Relaxed structures from a DFT study of Mo at the Σ5 (210)[001] symmetric tilt grain boundary in bcc W

They can include metastable forms and reference structures, such as a clean host or a free molecule. Learned potentials proposed many of the starting structures, and made any amorphous part.

A slab (1 Mo and 145 W atoms), relaxed in r2SCAN with the first 21 atoms held:
146
Lattice="12.676 0 0 0 7.0861 0 0 0 38.6" pbc="T T F"
W 5.509 6.376 17.733
W 2.324 6.441 17.822
W 8.72 6.402 17.778
W 11.882 6.481 17.849
W 0.792 4.147 18.247
W 3.969 4.187 18.225
W 7.107 4.219 18.223
W 10.26 4.182 18.231
W 5.672 1.766 18.973
W 8.247 1.747 19.135
W 3.168 1.678 19.284
W 10.762 1.746 19.426
W 0.662 1.762 19.589
W 5.533 4.149 20.318
W 2.357 4.187 20.337
W 8.745 4.184 20.334
W 11.898 4.22 20.34
W 4.002 6.439 20.74
W 7.122 6.482 20.714
W 0.82 6.38 20.831
W 10.286 6.406 20.784
W 2.311 4.889 6.499
W 11.903 4.891 6.5
Mo 7.11 2.737 7.139
W 0.769 2.864 7.105
W 3.861 2.882 7.128
W 10.355 2.881 7.13
W 2.371 0.744 7.745
W 5.529 0.812 7.745
W 8.689 0.811 7.747
W 11.844 0.746 7.75
W 0.769 5.673 8.39
W 3.942 5.681 8.374
W 10.274 5.68 8.378
W 7.109 5.758 8.459
W 5.53 3.577 9.092
W 8.687 3.576 9.096
W 2.355 3.544 9.159
W 11.86 3.546 9.162
W 0.769 1.398 9.838
W 3.949 1.422 9.826
W 7.11 1.435 9.845
W 10.267 1.423 9.831
W 5.533 6.384 10.514
W 8.686 6.383 10.518
W 2.365 6.379 10.552
W 11.849 6.379 10.557
W 3.948 4.266 11.244
W 7.11 4.26 11.246
W 0.769 4.272 11.273
W 10.269 4.266 11.253
W 5.522 2.139 11.943
W 8.697 2.14 11.948
W 2.348 2.136 11.965
W 11.865 2.138 11.97
W 7.112 0.01 12.647
W 0.766 0.018 12.69
W 3.93 0.013 12.656
W 10.287 0.015 12.67
W 2.349 4.983 13.394
W 5.522 4.988 13.37
W 8.697 4.989 13.379
W 11.864 4.984 13.402
W 3.936 2.858 14.046
W 7.11 2.859 14.032
W 0.768 2.857 14.088
W 10.279 2.859 14.067
W 2.343 0.713 14.797
W 5.521 0.712 14.758
W 8.703 0.714 14.775
W 11.864 0.718 14.816
W 3.938 5.698 15.517
W 7.11 5.695 15.503
W 10.28 5.708 15.538
W 0.767 5.717 15.569
W 5.537 3.55 16.15
W 2.37 3.56 16.175
W 8.675 3.561 16.162
W 11.854 3.561 16.184
W 3.955 1.411 16.802
W 7.11 1.4 16.758
W 10.23 1.431 16.883
W 0.779 1.456 16.979
W 5.547 1.457 21.583
W 8.775 1.431 21.678
W 2.373 1.414 21.764
W 11.896 1.402 21.804
W 0.793 3.55 22.413
W 3.957 3.564 22.391
W 7.148 3.56 22.375
W 10.329 3.563 22.403
W 2.391 5.702 23.046
W 5.56 5.719 22.994
W 8.724 5.71 23.025
W 11.895 5.697 23.059
W 7.14 0.72 23.748
W 0.807 0.716 23.808
W 3.986 0.716 23.765
W 10.302 0.714 23.786
W 2.392 2.86 24.519
W 5.56 2.859 24.475
W 8.726 2.859 24.493
W 11.895 2.863 24.535
W 0.806 4.989 25.188
W 3.978 4.987 25.174
W 7.14 4.981 25.154
W 10.308 4.989 25.184
W 2.397 0.017 25.909
W 5.563 0.019 25.876
W 8.717 0.018 25.89
W 11.894 0.017 25.918
W 0.807 2.146 26.628
W 3.98 2.136 26.605
W 7.141 2.141 26.594
W 10.305 2.136 26.611
W 2.388 4.271 27.313
W 5.557 4.269 27.294
W 8.725 4.271 27.301
W 11.9 4.271 27.32
W 0.806 6.384 28.035
W 3.966 6.384 28.031
W 7.14 6.381 27.981
W 10.319 6.384 28.038
W 2.385 1.431 28.742
W 5.556 1.407 28.737
W 8.726 1.408 28.741
W 11.903 1.431 28.747
W 7.142 3.541 29.397
W 3.974 3.551 29.416
W 10.311 3.55 29.42
W 0.805 3.595 29.459
W 2.375 5.714 30.174
W 5.562 5.681 30.166
W 8.722 5.682 30.168
W 11.91 5.714 30.177
W 7.143 0.742 30.817
W 0.804 0.821 30.815
W 3.945 0.768 30.845
W 10.34 0.767 30.852
W 2.449 2.905 31.449
W 5.579 2.87 31.483
W 8.705 2.871 31.486
W 11.838 2.905 31.451
W 7.141 4.799 32.107
W 4.056 4.938 32.059
W 10.23 4.939 32.061

A slab (1 Mo and 146 W atoms), relaxed in r2SCAN with the first 21 atoms held:
147
Lattice="12.676 0 0 0 7.0861 0 0 0 38.6" pbc="T T F"
W 5.509 6.376 17.733
W 2.324 6.441 17.822
W 8.72 6.402 17.778
W 11.882 6.481 17.849
W 0.792 4.147 18.247
W 3.969 4.187 18.225
W 7.107 4.219 18.223
W 10.26 4.182 18.231
W 5.672 1.766 18.973
W 8.247 1.747 19.135
W 3.168 1.678 19.284
W 10.762 1.746 19.426
W 0.662 1.762 19.589
W 5.533 4.149 20.318
W 2.357 4.187 20.337
W 8.745 4.184 20.334
W 11.898 4.22 20.34
W 4.002 6.439 20.74
W 7.122 6.482 20.714
W 0.82 6.38 20.831
W 10.286 6.406 20.784
W 2.315 4.888 6.498
W 11.897 4.889 6.499
W 0.768 2.866 7.105
W 3.869 2.883 7.124
W 10.344 2.883 7.126
W 7.11 2.753 7.166
W 2.369 0.749 7.743
W 5.526 0.806 7.741
W 8.691 0.804 7.744
W 11.845 0.75 7.747
W 0.768 5.675 8.386
W 3.94 5.684 8.373
W 10.275 5.683 8.377
W 7.108 5.754 8.457
W 5.527 3.578 9.098
W 8.689 3.576 9.102
W 2.353 3.546 9.159
W 11.86 3.547 9.162
W 0.768 1.4 9.837
W 3.947 1.423 9.826
W 7.109 1.432 9.847
W 10.268 1.423 9.831
W 5.531 6.385 10.514
W 8.686 6.384 10.518
W 2.364 6.38 10.551
W 11.849 6.38 10.556
W 3.946 4.267 11.245
W 0.768 4.273 11.271
W 7.109 4.262 11.251
W 10.269 4.268 11.254
W 5.521 2.139 11.944
W 8.697 2.14 11.949
W 2.347 2.136 11.966
W 11.865 2.138 11.97
W 7.112 0.01 12.647
W 0.765 0.018 12.689
W 3.929 0.014 12.656
W 10.286 0.016 12.669
W 2.348 4.983 13.395
W 5.522 4.988 13.37
W 8.696 4.989 13.38
W 11.864 4.984 13.402
W 3.935 2.858 14.046
W 7.109 2.859 14.032
W 0.767 2.858 14.088
W 10.279 2.86 14.067
W 2.342 0.714 14.797
W 5.521 0.712 14.758
W 8.703 0.714 14.775
W 11.864 0.719 14.816
W 3.937 5.699 15.517
W 7.11 5.695 15.503
W 10.28 5.708 15.538
W 0.767 5.717 15.569
W 5.536 3.55 16.15
W 2.369 3.56 16.175
W 8.676 3.561 16.162
W 11.854 3.561 16.185
W 3.955 1.411 16.802
W 7.11 1.399 16.758
W 10.23 1.431 16.883
W 0.779 1.456 16.979
W 5.547 1.457 21.583
W 8.775 1.431 21.679
W 2.373 1.414 21.765
W 11.896 1.402 21.802
W 0.792 3.55 22.413
W 3.957 3.563 22.392
W 7.148 3.56 22.376
W 10.329 3.563 22.403
W 2.389 5.7 23.044
W 5.56 5.719 22.996
W 8.724 5.71 23.023
W 11.895 5.699 23.059
W 7.139 0.72 23.748
W 0.807 0.716 23.809
W 3.985 0.715 23.765
W 10.303 0.715 23.785
W 2.392 2.861 24.521
W 5.559 2.858 24.477
W 8.724 2.859 24.494
W 11.895 2.864 24.53
W 0.807 4.987 25.188
W 3.979 4.987 25.176
W 7.138 4.983 25.156
W 10.306 4.989 25.183
W 2.398 0.013 25.905
W 5.562 0.021 25.88
W 8.715 0.016 25.884
W 11.895 0.018 25.919
W 0.806 2.147 26.628
W 3.978 2.138 26.604
W 7.141 2.146 26.596
W 10.304 2.138 26.609
W 2.389 4.272 27.32
W 5.555 4.264 27.291
W 8.723 4.275 27.302
W 11.9 4.268 27.32
W 0.798 6.383 28.033
W 3.958 6.389 28.031
W 7.145 6.39 27.984
W 10.323 6.387 28.031
W 2.377 1.426 28.729
W 5.555 1.411 28.748
W 8.735 1.416 28.721
W 11.903 1.435 28.751
W 3.963 3.533 29.432
W 7.148 3.545 29.42
W 10.314 3.55 29.413
W 0.797 3.593 29.466
W 5.556 5.663 30.115
W 2.363 5.714 30.169
W 8.736 5.691 30.152
W 11.907 5.713 30.172
W 0.815 0.818 30.8
W 10.319 0.799 30.83
W 3.985 0.727 30.914
W 7.136 0.693 30.88
W 2.448 2.883 31.453
W 5.589 2.901 31.54
W 8.694 2.881 31.49
W 11.828 2.911 31.453
W 10.224 4.92 32.062
W 4.062 4.984 32.088
W 7.115 4.97 32.131
Mo 5.593 7.014 32.755

A slab (1 Mo and 146 W atoms), relaxed in r2SCAN with the first 21 atoms held:
147
Lattice="12.676 0 0 0 7.0861 0 0 0 38.6" pbc="T T F"
W 5.509 6.376 17.733
W 2.324 6.441 17.822
W 8.72 6.402 17.778
W 11.882 6.481 17.849
W 0.792 4.147 18.247
W 3.969 4.187 18.225
W 7.107 4.219 18.223
W 10.26 4.182 18.231
W 5.672 1.766 18.973
W 8.247 1.747 19.135
W 3.168 1.678 19.284
W 10.762 1.746 19.426
W 0.662 1.762 19.589
W 5.533 4.149 20.318
W 2.357 4.187 20.337
W 8.745 4.184 20.334
W 11.898 4.22 20.34
W 4.002 6.439 20.74
W 7.122 6.482 20.714
W 0.82 6.38 20.831
W 10.286 6.406 20.784
W 11.885 4.807 6.465
W 2.277 4.933 6.505
Mo 8.742 4.908 6.481
W 0.75 2.861 7.087
W 3.882 2.898 7.118
W 7.168 2.897 7.123
W 10.3 2.876 7.077
W 11.856 0.734 7.745
W 2.385 0.76 7.718
W 5.523 0.807 7.75
W 8.674 0.777 7.723
W 0.766 5.676 8.398
W 3.954 5.709 8.39
W 7.096 5.706 8.383
W 10.275 5.677 8.377
W 2.354 3.545 9.149
W 8.694 3.549 9.147
W 5.523 3.588 9.108
W 11.86 3.538 9.166
W 0.772 1.401 9.828
W 3.944 1.424 9.823
W 7.101 1.425 9.818
W 10.276 1.404 9.822
W 2.363 6.378 10.535
W 5.523 6.378 10.528
W 8.686 6.379 10.522
W 11.861 6.376 10.578
W 7.104 4.266 11.245
W 0.77 4.266 11.269
W 3.941 4.266 11.251
W 10.278 4.267 11.261
W 5.521 2.14 11.938
W 2.348 2.131 11.959
W 8.699 2.131 11.953
W 11.864 2.136 11.969
W 7.11 0.012 12.646
W 0.765 0.015 12.687
W 3.931 0.013 12.655
W 10.287 0.014 12.672
W 2.35 4.983 13.39
W 5.521 4.985 13.377
W 8.696 4.986 13.38
W 11.864 4.978 13.408
W 3.936 2.857 14.045
W 7.109 2.859 14.03
W 0.768 2.856 14.088
W 10.279 2.856 14.069
W 2.342 0.713 14.799
W 5.521 0.712 14.756
W 8.702 0.711 14.776
W 11.864 0.717 14.815
W 3.937 5.699 15.517
W 7.109 5.694 15.504
W 10.28 5.706 15.538
W 0.767 5.716 15.57
W 5.535 3.547 16.151
W 2.37 3.561 16.174
W 8.675 3.559 16.16
W 11.856 3.557 16.188
W 3.955 1.411 16.801
W 7.109 1.398 16.758
W 10.229 1.429 16.884
W 0.78 1.456 16.98
W 5.547 1.457 21.582
W 8.775 1.431 21.678
W 2.373 1.413 21.764
W 11.896 1.402 21.804
W 0.793 3.55 22.413
W 3.957 3.563 22.39
W 7.148 3.559 22.375
W 10.329 3.561 22.403
W 2.391 5.701 23.046
W 5.56 5.718 22.993
W 8.724 5.709 23.024
W 11.894 5.696 23.059
W 7.14 0.719 23.747
W 0.807 0.715 23.808
W 3.986 0.715 23.764
W 10.302 0.713 23.786
W 2.392 2.859 24.519
W 5.559 2.858 24.475
W 8.725 2.858 24.493
W 11.895 2.862 24.534
W 0.806 4.987 25.188
W 3.978 4.986 25.173
W 7.14 4.979 25.154
W 10.308 4.988 25.184
W 2.397 0.015 25.908
W 5.563 0.017 25.876
W 8.717 0.016 25.89
W 11.894 0.015 25.918
W 0.806 2.143 26.627
W 3.979 2.134 26.605
W 7.14 2.139 26.594
W 10.305 2.134 26.611
W 2.387 4.269 27.313
W 5.557 4.267 27.294
W 8.725 4.269 27.3
W 11.9 4.269 27.319
W 0.806 6.382 28.035
W 3.965 6.382 28.03
W 7.14 6.379 27.98
W 10.319 6.382 28.038
W 2.384 1.429 28.742
W 5.556 1.405 28.736
W 8.726 1.405 28.74
W 11.903 1.429 28.747
W 3.974 3.549 29.415
W 7.141 3.539 29.397
W 10.311 3.548 29.42
W 0.805 3.593 29.459
W 2.375 5.712 30.174
W 5.562 5.679 30.166
W 8.722 5.68 30.168
W 11.91 5.712 30.177
W 7.143 0.739 30.817
W 0.803 0.818 30.815
W 3.944 0.765 30.845
W 10.34 0.765 30.853
W 2.448 2.902 31.448
W 5.578 2.868 31.483
W 8.705 2.869 31.486
W 11.838 2.903 31.451
W 7.14 4.796 32.106
W 4.056 4.936 32.058
W 10.23 4.936 32.061

A slab (1 Mo and 146 W atoms), relaxed in r2SCAN with the first 21 atoms held:
147
Lattice="12.676 0 0 0 7.0861 0 0 0 38.6" pbc="T T F"
W 5.509 6.376 17.733
W 2.324 6.441 17.822
W 8.72 6.402 17.778
W 11.882 6.481 17.849
W 0.792 4.147 18.247
W 3.969 4.187 18.225
W 7.107 4.219 18.223
W 10.26 4.182 18.231
W 5.672 1.766 18.973
W 8.247 1.747 19.135
W 3.168 1.678 19.284
W 10.762 1.746 19.426
W 0.662 1.762 19.589
W 5.533 4.149 20.318
W 2.357 4.187 20.337
W 8.745 4.184 20.334
W 11.898 4.22 20.34
W 4.002 6.439 20.74
W 7.122 6.482 20.714
W 0.82 6.38 20.831
W 10.286 6.406 20.784
W 2.315 4.89 6.498
W 11.898 4.89 6.499
W 0.768 2.867 7.104
W 3.87 2.885 7.124
W 10.344 2.884 7.126
W 7.11 2.754 7.166
W 2.369 0.75 7.742
W 5.526 0.807 7.741
W 8.691 0.805 7.744
W 11.845 0.751 7.747
W 0.769 5.676 8.386
W 3.94 5.685 8.373
W 10.276 5.685 8.377
W 7.108 5.755 8.456
W 5.527 3.579 9.097
W 8.689 3.578 9.101
W 2.354 3.547 9.159
W 11.86 3.548 9.162
W 0.768 1.401 9.837
W 3.947 1.423 9.826
W 7.109 1.433 9.847
W 10.268 1.424 9.831
W 5.531 6.386 10.514
W 8.686 6.385 10.518
W 2.364 6.381 10.55
W 11.849 6.381 10.556
W 3.946 4.268 11.245
W 0.768 4.274 11.271
W 7.109 4.263 11.251
W 10.269 4.269 11.254
W 5.521 2.14 11.943
W 8.697 2.141 11.949
W 2.347 2.137 11.966
W 11.865 2.139 11.97
W 7.112 0.011 12.647
W 0.765 0.019 12.689
W 3.929 0.015 12.656
W 10.286 0.017 12.669
W 2.348 4.984 13.395
W 5.522 4.989 13.37
W 8.697 4.99 13.38
W 11.864 4.985 13.402
W 3.935 2.859 14.046
W 7.109 2.86 14.032
W 0.768 2.859 14.088
W 10.279 2.86 14.067
W 2.342 0.714 14.797
W 5.521 0.713 14.758
W 8.703 0.715 14.775
W 11.864 0.719 14.816
W 3.937 5.699 15.517
W 7.11 5.696 15.504
W 10.28 5.709 15.537
W 0.767 5.718 15.569
W 5.536 3.55 16.15
W 2.37 3.56 16.175
W 8.675 3.562 16.162
W 11.854 3.562 16.184
W 3.955 1.411 16.801
W 7.11 1.4 16.758
W 10.229 1.431 16.883
W 0.779 1.456 16.979
W 5.548 1.458 21.583
W 8.774 1.432 21.678
W 2.374 1.413 21.763
W 11.895 1.401 21.802
W 0.793 3.549 22.414
W 3.959 3.561 22.388
W 7.148 3.562 22.377
W 10.328 3.561 22.401
W 2.392 5.7 23.045
W 5.561 5.719 22.992
W 8.723 5.711 23.024
W 11.894 5.696 23.058
W 7.14 0.722 23.746
W 0.807 0.713 23.805
W 3.986 0.717 23.765
W 10.302 0.715 23.787
W 2.392 2.859 24.517
W 5.56 2.861 24.475
W 8.725 2.86 24.494
W 11.894 2.862 24.532
W 0.806 4.986 25.189
W 3.979 4.985 25.168
W 7.14 4.985 25.16
W 10.307 4.988 25.179
W 2.398 0.018 25.907
W 5.562 0.021 25.877
W 8.718 0.02 25.892
W 11.893 0.018 25.917
W 0.806 2.139 26.618
W 3.978 2.139 26.605
W 7.141 2.141 26.599
W 10.306 2.139 26.612
W 2.392 4.271 27.313
W 5.559 4.27 27.296
W 8.723 4.271 27.303
W 11.895 4.271 27.32
W 0.806 6.382 28.029
W 3.976 6.382 28.013
W 7.14 6.383 28.002
W 10.309 6.383 28.021
W 5.559 1.418 28.742
W 8.724 1.418 28.746
W 2.392 1.419 28.755
W 11.895 1.42 28.76
W 7.141 3.55 29.404
W 0.805 3.555 29.419
W 3.974 3.552 29.409
W 10.311 3.551 29.414
W 2.387 5.697 30.186
W 5.559 5.696 30.169
W 8.724 5.697 30.171
W 11.899 5.697 30.189
W 0.803 0.784 30.838
W 3.969 0.762 30.838
W 7.144 0.765 30.829
W 10.316 0.762 30.847
W 2.392 2.907 31.505
W 5.558 2.89 31.492
W 8.725 2.891 31.495
W 11.895 2.908 31.507
Mo 0.806 4.863 32.113
W 4 4.892 32.075
W 7.14 4.874 32.081
W 10.285 4.895 32.078
